Relaxed point defects in Bi2WO6 (C2/m)

Each is one defect in a periodic cell, named by the atoms that it adds and removes. Nearby atoms may have rearranged, and its site needn't be the most stable one. Unless it was free, the lattice is the bulk crystal's, which may come from another functional.

W in place of one O atom (Bi16O47W9, charge +5, atomic moments summing to 0.9 μB), loosely relaxed in r2SCAN:
72
Lattice="-8.1037 -5.7141 -0.0056 -6.3703 1.9047 -8.0675 1.7334 -7.6188 -8.0618" pbc="T T T"
O -6.571 -7.278 -14.793
O -11.874 -9.309 -14.696
W -5.156 -7.618 -13.71
O -4.715 -5.739 -13.553
W -5.172 -3.775 -13.566
O -9.378 -11.357 -13.144
O -9.54 -7.606 -13.061
Bi -8.208 -5.61 -12.982
Bi -8.106 -9.262 -12.679
O -6.654 -7.425 -12.214
O -4.282 -7.822 -11.951
O -6.596 -3.975 -11.997
O -4.179 -3.75 -11.861
Bi -2.721 -5.687 -11.324
Bi -10.867 -7.647 -11.196
O -6.203 -9.703 -10.958
O -9.54 -9.513 -10.92
O -9.44 -5.627 -10.907
W -5.738 -7.713 -10.477
O -5.661 -1.821 -10.47
W -5.674 -3.935 -10.272
O -5.434 -5.829 -10.214
O -7.352 -7.683 -9.585
O -12.555 -5.128 -9.554
O -4.398 -8.338 -9.439
O -7.276 -11.364 -9.176
O -7.125 -3.808 -9.249
O -4.213 -3.617 -9.241
O -10.115 -7.6 -9.01
O -2.181 -5.702 -9.036
Bi -8.616 -6.039 -8.785
O -10.091 -3.732 -8.776
Bi -8.602 -1.618 -8.824
Bi -8.961 -9.556 -8.665
Bi -0.847 -7.539 -8.508
Bi -13.246 -3.81 -7.697
Bi -3.748 -9.52 -7.387
Bi -3.805 -5.655 -7.437
Bi -3.725 -1.972 -7.367
O -2.63 -7.559 -7.098
O -10.542 -5.657 -6.983
O -2.527 -3.877 -7.026
W -10.473 -3.784 -7.003
O -8.302 -7.566 -6.898
O -10.339 -1.909 -6.919
O -5.445 -7.931 -6.783
O -5.463 -0.224 -6.757
O -5.372 -3.573 -6.699
O -0.294 -6.062 -6.489
O -8.671 -3.962 -6.06
W -6.867 -7.623 -5.785
O -6.735 -5.699 -5.849
W -6.804 -3.788 -5.689
O -7.211 -1.914 -5.68
O -7.147 -9.535 -5.477
O -3.307 -5.692 -5.063
O -3.147 -1.999 -5.061
Bi -1.867 -3.894 -4.816
Bi -9.92 -5.942 -4.634
O -8.449 -7.644 -4.26
O -6.015 -7.487 -3.995
O -6.254 -3.789 -3.973
Bi -4.419 -5.812 -3.051
Bi -4.481 -1.871 -3.018
O -7.978 -5.456 -2.94
O -3.203 -0.058 -2.894
O -2.983 -3.843 -2.808
W -7.534 -7.656 -2.55
W -7.633 -3.795 -2.236
O -0.927 -1.787 -1.526
O -6.175 -3.817 -1.216
O -3.699 -1.923 -0.886

W in place of one Bi atom (Bi15O48W9, charge +3), loosely relaxed in r2SCAN:
72
Lattice="-8.1037 -5.7141 -0.0056 -6.3703 1.9047 -8.0675 1.7334 -7.6188 -8.0618" pbc="T T T"
O -6.585 -7.23 -14.859
O -11.758 -9.424 -14.667
W -5.212 -7.556 -13.773
W -5.198 -3.743 -13.752
O -4.83 -5.733 -13.391
O -9.482 -7.58 -13.2
Bi -8.294 -5.643 -13.08
O -10.137 -11.447 -12.82
Bi -8.142 -9.331 -12.69
O -6.681 -7.513 -12.223
O -6.557 -4.019 -12.247
O -4.091 -7.541 -11.93
O -4.041 -3.937 -11.876
W -3.412 -5.727 -11.662
Bi -10.759 -7.528 -11.155
O -9.516 -5.635 -11.06
O -9.212 -9.074 -10.853
O -6.147 -9.527 -10.748
O -6.122 -1.932 -10.748
O -5.369 -5.759 -10.569
W -5.834 -7.668 -10.398
W -5.865 -3.774 -10.432
O -2.701 -5.751 -10.065
O -7.328 -11.643 -9.535
O -7.313 -4.036 -9.482
O -4.455 -8.089 -9.352
O -12.509 -6.104 -9.425
O -7.207 -7.407 -9.327
O -4.525 -3.475 -9.282
O -10.306 -3.759 -9.087
O -10.148 -7.542 -8.932
Bi -0.789 -7.754 -8.766
Bi -8.805 -9.221 -8.616
Bi -8.986 -2.003 -8.636
Bi -9.011 -5.576 -8.523
Bi -3.809 -9.542 -7.467
Bi -11.96 -3.687 -7.546
Bi -3.853 -1.83 -7.514
Bi -3.891 -5.649 -7.422
O -2.443 -4.017 -7.259
O -2.628 -7.464 -7.242
O -10.796 -5.551 -7.097
O -10.624 -2.039 -7.043
O -0.086 -6.048 -6.851
O -8.333 -3.852 -6.878
O -8.458 -7.732 -6.769
O -5.549 -0.191 -6.76
O -5.522 -7.767 -6.707
O -5.465 -3.728 -6.602
W -6.944 -7.54 -5.683
O -6.942 -5.72 -5.666
W -6.976 -3.719 -5.669
O -7.148 -9.567 -5.492
O -7.191 -1.84 -5.498
O -3.339 -5.659 -5.234
O -3.216 -2.027 -5.168
Bi -1.87 -3.737 -4.94
Bi -10.029 -5.803 -4.769
O -8.492 -4.005 -4.195
O -8.561 -7.465 -4.149
O -6.103 -7.678 -3.964
O -6.072 -3.803 -3.931
Bi -4.52 -5.696 -3.274
Bi -4.451 -1.996 -3.093
O -3.117 -3.876 -2.947
O -2.948 -0.407 -2.898
W -7.57 -7.634 -2.408
O -7.219 -5.75 -2.416
W -7.591 -3.837 -2.429
O -6.207 -3.53 -1.282
O -0.856 -1.747 -1.302
O -3.772 -2.034 -0.878
